Relaxed structures from a DFT study of an N vacancy near the interface of Si3N4 on the polar faces of Al0.25Ga0.75N

They can include metastable forms and reference structures, such as a clean host or a free molecule. Learned potentials proposed many of the starting structures, and made any amorphous part.

A periodic cell (Al40Ga110H42N291Si100, charge -1), relaxed in HSE06:
583
Lattice="11.0371 11.4701 0 -11.9201 11.4701 0 -0.3003 -0.2072 23.7841" pbc="T T T"
H -4.118 10.294 0.028
H 7.404 10.403 0.018
N 9.745 12.69 0.446
N 0.077 6.55 0.489
N -1.681 12.657 0.473
N -0.374 18.122 0.54
N -2.289 4.394 0.649
N 0.941 3.424 0.717
N -2.694 15.889 0.683
N 2.144 8.868 0.838
N -0.887 9.641 0.821
N -7.131 11.098 0.803
N 4.304 11.063 0.772
N -4.844 13.452 0.82
N 6.536 13.454 0.805
N 3.385 14.175 0.839
N 0.334 14.997 0.841
N -5.733 16.525 0.796
N 5.623 16.518 0.773
N 1.72 20.386 0.845
N -1.32 21.189 0.823
N -3.155 7.358 0.912
N 5.279 8.043 0.921
N -6.211 8.056 0.934
N -10.205 11.914 0.888
N -3.564 18.87 0.93
N 3.165 5.78 0.963
N -3.97 10.413 1.017
N 7.499 10.441 1.019
N 1.215 11.864 0.967
N -7.902 14.205 0.976
N 2.673 17.286 0.982
Ga -0.442 4.752 1.242
Ga 8.317 13.96 1.157
Al 0.428 1.667 1.268
Ga 1.819 7.005 1.337
Ga -1.303 7.795 1.3
Al -2.186 10.948 1.32
Al 9.278 11.011 1.316
Ga -3.102 13.969 1.256
Ga -1.738 19.364 1.337
Ga -3.625 5.552 1.417
Al -10.593 10.224 1.398
Al 0.863 10.162 1.419
Ga 6.103 11.747 1.411
Ga -5.331 11.75 1.43
Ga 2.939 12.351 1.446
Al -0.002 13.142 1.353
Ga 5.248 14.671 1.386
Ga -0.927 16.359 1.402
Ga 1.371 18.541 1.379
Ga 2.679 4.071 1.517
Al 4.822 6.268 1.462
Ga -4.457 8.623 1.549
Ga 7.022 8.65 1.535
Ga -7.543 9.349 1.504
Ga 3.919 9.313 1.496
Ga -8.494 12.395 1.455
Ga -6.093 14.687 1.469
Ga 2.156 15.57 1.464
Ga -4.007 17.075 1.468
Al 4.334 17.756 1.478
N 0.387 1.747 3.224
N -2.673 2.506 3.222
N -0.466 4.801 3.207
N -2.216 10.928 3.238
N 9.254 10.94 3.237
N -3.633 5.537 3.349
N 1.764 7.094 3.349
N -1.346 7.814 3.271
N 0.886 10.061 3.328
N -0.052 13.224 3.273
N -3.078 13.989 3.27
N -0.922 16.325 3.316
N -1.781 19.328 3.298
N 0.454 21.568 3.311
N 2.621 4.052 3.445
N -6.634 6.337 3.392
N 4.866 6.327 3.385
N 6.977 8.62 3.449
N -7.552 9.33 3.43
N 3.918 9.313 3.422
N -5.355 11.679 3.382
N 6.1 11.67 3.366
N -8.396 12.43 3.404
N 3.071 12.42 3.39
N -6.183 14.801 3.416
N 5.231 14.794 3.352
N 2.155 15.529 3.412
N -4.044 17.031 3.389
N 1.316 18.597 3.377
N -4.501 8.61 3.457
Ga -1.357 1.255 3.91
Ga 0.831 3.504 3.935
Ga -2.237 4.272 3.89
Al 3.077 5.83 3.926
Ga -0.005 6.561 3.939
Ga -0.906 9.619 3.92
Ga -10.209 11.933 3.913
Ga 1.267 11.904 3.913
Ga -1.785 12.703 3.947
Ga 6.58 13.486 3.9
Al 2.619 17.305 3.923
Ga -1.34 21.136 3.923
Ga -3.12 7.324 3.961
Al -6.237 8.083 4.02
Al 5.247 8.081 4.013
Al 2.16 8.835 3.987
Ga -3.993 10.428 3.972
Ga 7.478 10.443 3.961
Ga -7.101 11.149 4.042
Ga 4.366 11.137 4.032
Ga -4.867 13.477 3.956
Ga -7.961 14.226 4.002
Ga 3.482 14.224 3.987
Ga 0.387 14.99 3.968
Ga -2.678 15.761 3.966
Al -5.782 16.54 4
Al 5.67 16.523 3.967
Ga -0.447 18.089 3.997
Ga -3.554 18.831 3.983
Al 1.723 20.34 3.994
N -1.359 1.23 5.876
N 0.796 3.538 5.901
N -2.202 4.297 5.863
N -5.354 5.04 5.854
N 3.024 5.844 5.852
N -0.012 6.541 5.907
N -3.124 7.353 5.902
N -6.266 8.13 5.899
N 5.215 8.13 5.894
N 2.181 8.842 5.892
N -9.295 8.858 5.898
N -0.925 9.638 5.874
N -4.033 10.451 5.926
N 7.442 10.457 5.917
N -10.205 11.936 5.889
N 1.269 11.923 5.89
N -1.799 12.69 5.901
N -4.9 13.423 5.923
N 6.562 13.427 5.886
N -7.993 14.22 5.943
N 3.468 14.218 5.931
N 0.351 15.012 5.924
N -2.643 15.77 5.915
N -5.784 16.521 5.882
N 2.573 17.315 5.852
N -0.453 18.032 5.948
N -3.561 18.838 5.921
N -1.36 21.127 5.879
N -7.085 11.131 5.994
N 4.384 11.125 5.984
Ga 0.4 1.739 6.547
Ga -2.699 2.5 6.486
Ga 2.588 4.048 6.51
Al -0.478 4.792 6.501
Ga -3.581 5.548 6.477
Ga -6.685 6.318 6.51
Ga 4.794 6.323 6.521
Al 1.734 7.084 6.478
Ga -1.344 7.856 6.514
Ga -4.48 8.638 6.501
Ga 6.995 8.65 6.504
Al -7.564 9.367 6.525
Al 3.91 9.36 6.517
Ga 0.848 10.137 6.539
Ga -10.627 10.153 6.546
Ga -2.245 10.907 6.543
Ga 9.23 10.923 6.531
Al -5.348 11.679 6.541
Al 6.123 11.685 6.521
Ga -3.129 13.966 6.525
Ga -6.222 14.73 6.542
Ga 5.245 14.725 6.522
Ga 2.146 15.522 6.521
Al -0.915 16.274 6.529
Ga -4.018 17.035 6.507
Al 1.3 18.569 6.491
Ga -1.784 19.352 6.535
Ga -8.446 12.436 6.564
Ga 3.027 12.431 6.558
Ga -0.035 13.203 6.558
N -2.712 2.501 8.436
N -0.478 4.785 8.402
N -3.64 5.549 8.418
N 1.731 7.09 8.372
N -4.521 8.624 8.447
N 6.954 8.626 8.449
N -7.545 9.33 8.416
N 3.93 9.324 8.409
N -5.369 11.684 8.445
N 6.104 11.685 8.428
N -0.915 16.262 8.425
N -4.078 17.024 8.442
N 1.296 18.568 8.382
N 0.426 1.7 8.521
N 2.621 4.005 8.476
N -6.641 6.314 8.472
N 4.836 6.313 8.48
N -1.362 7.903 8.461
N -10.622 10.193 8.519
N 0.855 10.186 8.514
N -2.255 10.909 8.497
N 9.221 10.915 8.487
N -8.485 12.47 8.528
N 2.99 12.469 8.522
N -0.013 13.169 8.53
N -3.147 13.97 8.466
N -6.274 14.753 8.5
N 5.199 14.752 8.483
N 2.181 15.478 8.482
N -1.802 19.384 8.477
Ga -2.27 4.306 9.015
Al -5.362 5.03 9.042
Ga -0.033 6.595 9.018
Ga -3.155 7.354 9.007
Al -6.246 8.088 9.026
Al 5.23 8.088 9.028
Ga -2.707 15.78 9.034
Ga -0.468 18.076 9.027
Ga -3.595 18.832 9.017
Ga -1.384 1.237 9.098
Ga 0.851 3.514 9.122
Ga 3.027 5.811 9.086
Ga -9.315 8.86 9.11
Ga 2.16 8.851 9.102
Ga -4.041 10.404 9.089
Ga 7.435 10.41 9.079
Ga -7.157 11.133 9.067
Ga 4.319 11.13 9.056
Ga -1.82 12.7 9.113
Ga -4.927 13.467 9.099
Ga 6.548 13.468 9.08
Al -8.012 14.229 9.102
Al 3.466 14.226 9.097
Ga 0.414 14.985 9.131
Al -5.802 16.503 9.055
Ga 2.591 17.286 9.089
Ga -0.909 9.684 9.185
Al -10.193 11.925 9.163
Al 1.285 11.918 9.163
Ga -1.352 21.168 9.189
N -2.284 4.311 10.94
N -5.35 5 10.938
N -0.023 6.636 10.943
N -3.137 7.38 10.917
N -6.268 8.084 10.915
N 5.209 8.08 10.915
N -5.789 16.469 10.948
N -3.576 18.851 10.925
N -1.412 1.294 11.044
N 2.961 5.838 11.035
N 7.429 10.409 11.043
N -7.21 11.047 11.008
N 4.265 11.042 10.997
N -8.016 14.236 11.004
N 3.463 14.234 10.998
N -2.72 15.781 10.957
N 2.525 17.314 11.037
N -0.457 18.113 10.951
N 0.818 3.495 11.12
N -9.301 8.809 11.078
N 2.175 8.801 11.072
N -4.048 10.409 11.054
N -10.232 11.923 11.085
N 1.247 11.917 11.085
N -1.848 12.762 11.057
N -4.879 13.449 11.071
N 6.595 13.447 11.053
N 0.382 14.966 11.127
N -0.922 9.749 11.207
N -1.363 21.227 11.209
Ga -0.514 4.861 11.523
Ga -0.948 16.336 11.528
Al 0.352 1.706 11.639
Al -2.696 2.578 11.566
Ga -3.617 5.618 11.573
Ga -6.693 6.271 11.558
Ga 4.78 6.265 11.556
Ga -1.385 7.895 11.603
Ga -4.498 8.592 11.565
Ga 6.98 8.593 11.561
Al -7.553 9.264 11.601
Al 3.922 9.26 11.596
Ga -5.455 11.637 11.604
Ga 6.021 11.635 11.59
Al -0.083 13.176 11.645
Al -3.13 14.047 11.583
Ga -6.251 14.698 11.635
Ga 5.229 14.698 11.625
Ga -4.056 17.089 11.582
Ga -1.823 19.372 11.603
Al 1.662 7.067 11.672
Ga -8.445 12.437 11.704
Ga 3.035 12.434 11.697
Al 1.228 18.545 11.678
Ga 2.599 4.054 11.784
Ga -2.347 11.024 11.757
Ga 9.126 11.028 11.752
Ga 2.165 15.528 11.78
Ga -10.538 10.121 11.867
Ga 0.941 10.113 11.863
H 0.237 1.503 13.218
H -0.199 12.98 13.222
H -8.225 12.59 13.288
H 3.259 12.592 13.28
N -2.56 2.947 13.37
N -0.701 5.194 13.448
N 6.958 8.267 13.445
N -5.838 11.499 13.436
N 5.635 11.49 13.421
N -2.981 14.417 13.388
N -3.416 5.77 13.488
N -6.476 6.106 13.457
N 4.99 6.092 13.455
N 1.366 7.153 13.542
N -1.509 7.812 13.495
N -4.519 8.279 13.452
N 4.036 8.68 13.546
N -1.129 16.673 13.453
N -3.851 17.235 13.496
N 0.937 18.638 13.547
N -1.947 19.284 13.493
N -7.438 8.693 13.554
N 2.925 4.269 13.665
N -6.368 14.608 13.742
N 5.117 14.611 13.729
N 2.499 15.757 13.657
N -9.919 9.846 13.817
N 1.553 9.829 13.812
N -2.915 11.48 13.817
N 8.556 11.472 13.799
H -0.04 4.53 13.881
Si -2.346 4.564 13.922
H -7.228 9.625 13.944
H 4.244 9.611 13.941
H 6.087 14.86 13.949
Si -2.771 16.037 13.931
H -0.465 16.009 13.88
Si -3.106 7.411 14.009
Si -6.01 7.62 14.046
Si 5.466 7.605 14.035
H -5.401 14.867 13.965
Si -3.543 18.879 14.005
Si -0.24 6.834 14.115
Si -0.67 18.317 14.112
Si -7.398 16.117 14.224
Si 4.098 16.126 14.218
H 0.419 2.65 14.309
Si 2.36 8.341 14.309
H 0.007 14.12 14.305
Si 1.923 19.831 14.319
H -2.177 10.987 14.369
H 9.297 10.986 14.354
Si -4.538 11.203 14.503
Si 6.933 11.192 14.49
Si -6.328 12.827 14.468
Si 5.148 12.821 14.452
Si -3.09 13.202 14.575
Si 8.374 13.197 14.554
N 0.522 3.39 15.011
N 0.107 14.864 15.004
Si 2.143 3.898 15.132
Si -10.595 10.614 15.117
Si 0.877 10.599 15.11
N 6.799 12.859 15.142
Si 1.723 15.387 15.123
N -4.671 12.87 15.161
N -10.41 12.283 15.404
N 1.067 12.27 15.377
N -0.827 10.652 15.529
N -1.264 22.126 15.519
N -2.307 4.312 15.587
N -2.717 15.792 15.597
N -1.399 1.835 15.734
N 5.661 7.652 15.742
N -3.047 7.86 15.716
N -8.586 14.21 15.725
N 2.911 14.219 15.702
N -3.481 19.327 15.709
N -5.824 7.675 15.758
N -4.91 10.196 15.805
N 6.56 10.181 15.789
N 4.194 11.947 15.763
N -7.28 11.953 15.783
N -1.826 13.315 15.77
N -0.424 6.778 15.863
N -0.843 18.27 15.861
Si -0.902 3.452 16.028
N 2.78 8.038 15.996
N -8.699 8.075 16.011
Si -1.304 14.935 16.024
N -7.258 16.303 15.955
N 4.241 16.313 15.951
Si -0.126 0.814 16.122
Si -0.553 12.275 16.139
Si 2.563 12.658 16.136
H -2.483 5.095 16.2
Si -8.918 12.653 16.182
H -2.876 16.583 16.205
N 1.491 16.742 16.245
N 1.906 5.248 16.255
Si -4.473 8.601 16.302
Si 7.003 8.587 16.284
Si 4.345 7.926 16.737
N 1.253 10.009 16.743
Si -2.133 19.063 16.739
Si -1.707 7.575 16.75
Si -7.141 7.951 16.753
N -10.223 10.036 16.756
Si -6.237 10.881 16.792
Si 5.235 10.87 16.781
Si 4.07 14.821 16.843
Si -7.429 14.82 16.859
Si 0.447 5.736 17.007
H -5.548 13.534 16.96
H 5.967 13.547 16.963
Si 0.04 17.242 17.004
Si 3.394 5.391 17.063
Si -0.395 10.191 17.148
Si 2.98 16.876 17.061
Si -0.839 21.685 17.147
Si 2.477 9.148 17.443
N -7.266 9.595 17.395
N 4.205 9.572 17.367
N -0.457 4.203 17.472
Si -8.999 9.19 17.473
N -0.851 15.695 17.463
N -6.28 13.839 17.604
N 5.215 13.839 17.59
H -4.705 6.067 17.692
H -5.113 17.507 17.662
N -0.183 0.337 17.843
N -1.216 8.912 17.788
N -9.327 12.812 17.845
N 2.118 12.832 17.778
N -1.648 20.394 17.776
N -2.117 6.429 17.942
N 4.025 6.702 17.938
N -0.608 11.776 17.86
N -2.526 17.906 17.929
N -4.44 8.789 18.017
N 7.025 8.752 17.996
N 6.33 11.587 18.044
N 3.576 18.194 17.956
N 3.449 4.003 18.072
N -5.134 11.604 18.06
N 3.021 15.481 18.054
H -9.958 12.113 18.209
H 1.568 12.092 18.184
N 0.564 6.739 18.429
N 0.147 18.249 18.434
H -3.19 13.631 18.56
Si -3.999 17.459 18.623
Si -3.594 6.015 18.658
Si 7.296 10.348 18.726
Si -4.151 10.378 18.741
Si 2.219 14.198 18.794
N -1.927 2.217 18.873
Si -1.496 3.889 18.9
Si -9.271 14.198 18.852
Si -1.855 15.369 18.898
Si -6.065 12.767 19.04
Si 5.398 12.771 19.033
N -2.266 13.687 18.975
N -3.18 4.467 19.244
Si -0.947 6.51 19.23
N 2.072 8.832 19.178
N -9.41 8.905 19.215
Si 9.825 12.163 19.217
H 8.151 13.689 19.203
N -3.562 15.898 19.17
Si -1.365 17.998 19.218
N 8.908 10.663 19.292
Si -1.575 12.152 19.275
N -2.535 10.678 19.352
Si -1.409 9.291 19.49
Si -1.86 20.78 19.472
Si 6.463 8.096 19.559
Si -5.033 8.156 19.585
Si 4.246 6.261 19.655
Si 3.786 17.78 19.685
Si 1.574 7.24 19.775
N 4.51 11.381 19.834
N 0.869 14.511 19.845
Si 1.131 18.783 19.796
N 1.255 3.018 19.85
N -0.593 4.975 19.92
N -7.034 11.481 19.863
N 3.396 13.73 19.937
N -0.989 16.463 19.924
N -6.492 16.388 20.013
N 4.898 16.401 20.029
N 2.543 5.842 20.087
N -4.031 6.893 20.095
N 4.856 7.895 20.116
N -6.641 7.966 20.135
N -8.154 13.845 20.08
N 2.081 17.365 20.126
N -4.435 18.313 20.076
N -1.622 7.771 20.171
N 6.589 9.714 20.167
N -4.894 9.791 20.178
N -5.521 13.967 20.227
N 5.929 13.994 20.25
N -2.047 19.252 20.162
Si -4.441 4.124 20.344
Si -4.797 15.532 20.283
Si 1.072 4.644 20.422
N -0.062 9.874 20.442
Si 1.677 10.05 20.418
N 1.667 11.784 20.351
N -0.53 21.397 20.424
Si -9.829 10.147 20.468
N -9.899 11.886 20.526
Si 0.682 16.15 20.468
Si 4.41 14.85 20.622
Si -6.998 14.869 20.648
Si 4.731 9.699 20.651
Si -6.751 9.804 20.672
Si 3.301 12.183 20.659
Si -8.245 12.282 20.755
N -0.678 0.901 20.928
Si 0.668 13.067 20.906
H -0.922 22.218 20.912
Si 0.866 1.67 21.001
H -0.415 10.684 20.963
N -0.947 12.399 20.992
Si -2.819 7.354 21.329
Si -3.246 18.818 21.31
N 0.658 7.261 21.373
H 0.08 8.099 21.352
N 0.239 18.868 21.408
H -0.327 19.715 21.361
N 3.08 9.865 21.518
N -8.382 9.974 21.551
Si 7.182 10.008 21.78
Si -4.249 10.103 21.773
N -4.335 4.548 22.05
N 7.81 11.625 22.035
N -3.547 11.749 22.04
N -4.493 15.801 22.014
N -2.106 2.915 22.086
N 0.81 4.686 22.131
N -1.977 5.984 22.195
N -3.324 8.74 22.167
N 8.134 8.672 22.187
H 6.988 12.208 22.213
N 0.336 16.308 22.186
N -2.348 17.506 22.215
N 5.458 10.059 22.261
N -5.978 10.202 22.265
N 3.596 12.389 22.336
Si 9.151 12.766 22.265
N 3.971 15.117 22.264
N -7.215 15.165 22.324
H 5.632 6.199 22.427
H -4.339 12.298 22.39
N -7.905 12.5 22.425
Si -2.1 12.716 22.381
N 1.203 13.745 22.403
N -1.785 14.497 22.389
Si -0.187 6.081 22.458
H -6.378 6.189 22.471
Si -0.594 17.727 22.501
Si -2.698 4.356 22.635
Si -2.907 15.878 22.688
Si 1.242 3.155 22.824
Si 4.01 10.794 22.804
Si -7.441 10.9 22.839
Si -6.012 16.273 22.824
Si 5.156 16.306 22.802
Si 2.949 13.86 22.905
Si -0.064 14.823 22.901
Si -8.33 14.066 23.036
H -9.539 8.697 23.61
H 1.913 8.664 23.602
H -1.227 9.431 23.583
H -1.666 20.971 23.586
H -3.518 7.312 23.688
H -6.487 7.888 23.698
H 5.007 7.895 23.686
H -3.923 18.827 23.702
